Relaxed surfaces of NiGaGe (R-3m)

Miller indices refer to the conventional cell with roughly a = 4.0 Å, c = 19.4 Å. A slab's termination, or an adsorbate's site, needn't be the most stable one. Unless it was free, the lattice is the bulk crystal's, which may come from another functional.

A (0001) slab (4 Ga, 4 Ge and 4 Ni atoms), relaxed in r2SCAN:
12
Lattice="3.9859 0 0 -1.993 3.4519 0 0 0 25.194" pbc="T T F"
Ge 0 0 7.057
Ni 1.993 1.151 7.722
Ga 0 2.301 8.559
Ga 1.993 1.151 10.13
Ni 0 2.301 11.074
Ge 0 0 11.695
Ge 0 2.301 13.499
Ni 0 0 14.12
Ga 1.993 1.151 15.064
Ga 0 0 16.635
Ni 1.993 1.151 17.472
Ge 0 2.301 18.137

A (0001) slab with CO added as an adsorbate (1 C, 12 Ga, 12 Ge, 12 Ni and 1 O atoms), relaxed in r2SCAN with the first 24 atoms held:
38
Lattice="0 6.9038 0 -5.9789 3.4519 0 0 0 25.194" pbc="T T F"
Ge 0 0 5.807
Ge -1.993 3.452 5.807
Ge -3.986 6.904 5.807
Ni -1.993 1.151 6.472
Ni -3.986 4.603 6.472
Ni 0 4.603 6.472
Ga -3.986 2.301 7.309
Ga 0 2.301 7.309
Ga -1.993 5.753 7.309
Ga -1.993 1.151 8.88
Ga -3.986 4.603 8.88
Ga 0 4.603 8.88
Ni -3.986 2.301 9.824
Ni 0 2.301 9.824
Ni -1.993 5.753 9.824
Ge 0 0 10.445
Ge -1.993 3.452 10.445
Ge -3.986 6.904 10.445
Ge -3.986 2.301 12.249
Ge 0 2.301 12.249
Ge -1.993 5.753 12.249
Ni 0 0 12.87
Ni -1.993 3.452 12.87
Ni -3.986 6.904 12.87
Ga -1.993 1.151 13.8
Ga -3.986 4.602 13.771
Ga 0 4.602 13.771
Ga -0.051 0.029 15.323
Ga -1.992 3.393 15.323
Ga -3.934 6.933 15.323
Ni -3.984 4.602 16.212
Ni -5.978 8.053 16.212
Ni -1.992 1.15 16.501
Ge -4.092 2.362 16.825
Ge -1.992 5.631 16.823
Ge -5.871 5.813 16.824
C -1.996 1.157 18.249
O -1.999 1.161 19.397
